Relaxed surfaces of SrBa3O8 (R-3)

Miller indices refer to the conventional cell with roughly a = 8.4 Å, c = 10.3 Å. A slab's termination, or an adsorbate's site, needn't be the most stable one. Unless it was free, the lattice is the bulk crystal's, which may come from another functional.

A (10-11) slab (6 Ba, 16 O and 2 Sr atoms), relaxed in r2SCAN+rVV10 with the first 12 atoms held:
24
Lattice="5.9722 0 0 0.0514 5.972 0 0 0 25.7002" pbc="T T F"
O 3.52 0.333 11.115
O 5.592 3.626 11.193
Sr 5.921 0.052 11.472
Ba 2.96 3.038 11.472
O 0.328 2.45 11.75
O 2.401 5.742 11.828
O 5.711 5.646 13.872
O 3.41 2.585 14.027
Ba 2.96 0.026 14.458
Ba 5.972 3.012 14.458
O 2.563 3.439 14.888
O 0.261 0.378 15.043
O 5.709 5.668 7.615
Ba 3.221 0.213 8.486
O 2.821 2.581 8.739
Ba 0.071 3.274 8.695
O 5.824 0.04 9.05
O 2.484 3.954 9.066
O 5.421 3.756 17.055
O 3.739 0.401 17.156
O 0.321 2.571 17.231
Sr 0.039 0.112 17.338
O 2.331 0.127 17.304
Ba 2.963 2.884 17.34

A (10-11) slab (18 Ba, 48 O and 6 Sr atoms), relaxed in r2SCAN+rVV10 with the first 32 atoms held:
72
Lattice="8.4095 0 0 0 8.4822 0 0 0 33.7152" pbc="T T F"
O 8.398 0.451 13.872
O 4.193 4.692 13.872
O 3.64 0 14.027
O 7.845 4.241 14.027
Ba 2.139 2.121 14.458
Ba 6.344 2.121 14.458
Ba 2.139 6.362 14.458
Ba 6.344 6.362 14.458
O 4.843 0 14.888
O 0.638 4.241 14.888
O 4.289 3.79 15.043
O 0.085 8.031 15.043
O 1.89 1.507 17.087
O 6.095 5.748 17.087
O 6.974 1.958 17.165
O 2.769 6.199 17.165
Sr 0 0 17.443
Ba 4.205 0 17.443
Ba 0 4.241 17.443
Sr 4.205 4.241 17.443
O 5.64 2.283 17.722
O 1.435 6.524 17.722
O 2.314 2.734 17.8
O 6.519 6.975 17.8
O 8.325 0.451 19.843
O 4.12 4.692 19.843
O 3.567 0 19.998
O 7.771 4.241 19.998
Ba 2.066 2.121 20.429
Ba 6.271 2.121 20.429
Ba 2.066 6.362 20.429
Ba 6.271 6.362 20.429
O 3.678 0.704 8.81
O 7.993 3.612 8.822
Ba 6.357 1.662 8.922
Ba 2.261 2.769 8.92
O 0.473 4.781 8.927
Ba 6.417 6.114 8.934
O 4.613 8.058 8.931
O 3.741 4.959 9.038
O 4.718 3.843 9.094
Ba 2.029 6.886 9.119
O 8.031 8.124 9.156
O 1.634 1.666 11.314
Ba 4.172 0.452 11.517
Ba 0.014 3.873 11.523
Sr 4.349 4.661 11.487
O 6.745 1.595 11.577
O 2.576 2.784 11.608
O 6.766 5.809 11.591
Sr 8.171 8.14 11.568
O 1.349 6.205 11.706
O 2.743 6.713 11.681
O 5.812 6.925 11.666
O 5.784 2.676 11.816
O 4.644 0.131 20.996
O 4.09 3.842 21.038
O 8.366 8.003 20.991
O 8.385 3.554 21.135
O 1.632 5.634 23.07
O 7.013 5.911 23.072
O 5.593 6.38 23.074
O 1.619 1.36 23.157
O 6.638 1.492 23.16
O 2.595 6.758 23.158
O 2.524 2.521 23.29
O 5.788 2.68 23.296
Sr 3.969 4.524 23.276
Sr 0.207 7.814 23.333
Ba 4.221 0.288 23.496
Ba 8.376 3.591 23.586
O 6.871 0.902 24.449

A (10-11) slab (9 Ba, 24 O and 3 Sr atoms), relaxed in r2SCAN+rVV10 with the first 12 atoms held:
36
Lattice="5.9722 0 0 0.0514 5.972 0 0 0 31.6719" pbc="T T F"
O 5.711 5.646 13.872
O 3.41 2.585 14.027
Ba 2.96 0.026 14.458
Ba 5.972 3.012 14.458
O 2.563 3.439 14.888
O 0.261 0.378 15.043
O 3.571 0.282 17.087
O 5.644 3.574 17.165
Sr 0 0 17.443
Ba 3.012 2.986 17.443
O 0.38 2.398 17.722
O 2.452 5.69 17.8
O 5.409 5.534 7.714
Ba 3.08 0.192 8.778
O 2.705 2.568 8.921
Ba 5.844 3.218 8.87
O 5.705 0.032 9.081
O 2.285 3.926 9.19
O 5.365 3.711 11.409
Sr 5.867 0.103 11.489
O 3.579 0.322 11.499
O 0.206 2.503 11.611
Ba 2.814 3.001 11.565
O 2.167 0.199 11.739
O 5.584 5.409 19.817
O 3.046 2.944 19.921
Ba 0.152 2.972 20.495
Ba 3.075 5.923 20.457
O 0.309 0.317 20.743
O 2.738 3.318 21.295
Sr 0.124 0.055 23.134
O 3.823 0.409 23.099
O 5.55 3.697 23.122
O 2.412 0.154 23.251
O 0.361 2.456 23.292
Ba 3.053 2.835 23.61

A (10-11) slab (18 Ba, 48 O and 6 Sr atoms), relaxed in r2SCAN+rVV10 with the first 36 atoms held:
72
Lattice="8.4095 0 0 0 8.4822 0 0 0 33.7152" pbc="T T F"
O 8.325 0.451 13.286
O 4.12 4.692 13.286
O 3.567 0 13.441
O 7.771 4.241 13.441
Ba 2.066 2.121 13.872
Ba 6.271 2.121 13.872
Ba 2.066 6.362 13.872
Ba 6.271 6.362 13.872
O 4.77 0 14.303
O 0.565 4.241 14.303
O 4.216 3.79 14.458
O 0.011 8.031 14.458
O 1.817 1.507 16.501
O 6.022 5.748 16.501
O 6.901 1.958 16.579
O 2.696 6.199 16.579
Ba 4.132 0 16.858
Sr 8.336 0 16.858
Sr 4.132 4.241 16.858
Ba 8.336 4.241 16.858
O 5.567 2.283 17.136
O 1.362 6.524 17.136
O 2.241 2.734 17.214
O 6.446 6.975 17.214
O 8.252 0.451 19.258
O 4.047 4.692 19.258
O 3.494 0 19.413
O 7.698 4.241 19.413
Ba 1.993 2.121 19.843
Ba 6.197 2.121 19.843
Ba 1.993 6.362 19.843
Ba 6.197 6.362 19.843
O 4.697 0 20.274
O 0.492 4.241 20.274
O 4.143 3.79 20.429
O 8.348 8.031 20.429
Ba 2.321 1.966 7.988
Ba 5.879 2.102 8.437
O 4.113 0.446 8.507
O 8.331 1.095 8.496
O 3.918 3.621 8.598
O 8.381 2.398 9.155
Ba 4.104 7.975 10.74
Ba 8.198 4.631 10.814
Sr 0.03 0.489 10.89
Sr 3.859 4.018 10.895
O 2.423 1.684 11.009
O 6.057 1.416 11.146
O 6.116 2.872 11.171
O 2.254 5.82 11.216
O 5.797 5.821 11.196
O 6.699 6.943 11.184
O 1.436 6.994 11.237
O 1.594 2.805 11.387
O 6.669 5.677 22.328
O 1.565 1.539 22.531
O 6.828 1.488 22.478
O 2.467 2.662 22.52
O 6.01 2.662 22.5
O 2.147 5.611 22.544
O 2.206 7.066 22.569
O 5.84 6.798 22.706
Sr 4.404 4.464 22.82
Sr 8.234 7.993 22.825
Ba 0.065 3.851 22.901
Ba 4.16 0.507 22.975
O 8.292 6.084 24.56
O 4.345 4.861 25.117
O 8.342 7.387 25.219
O 4.15 8.037 25.208
Ba 2.385 6.38 25.278
Ba 5.942 6.516 25.727
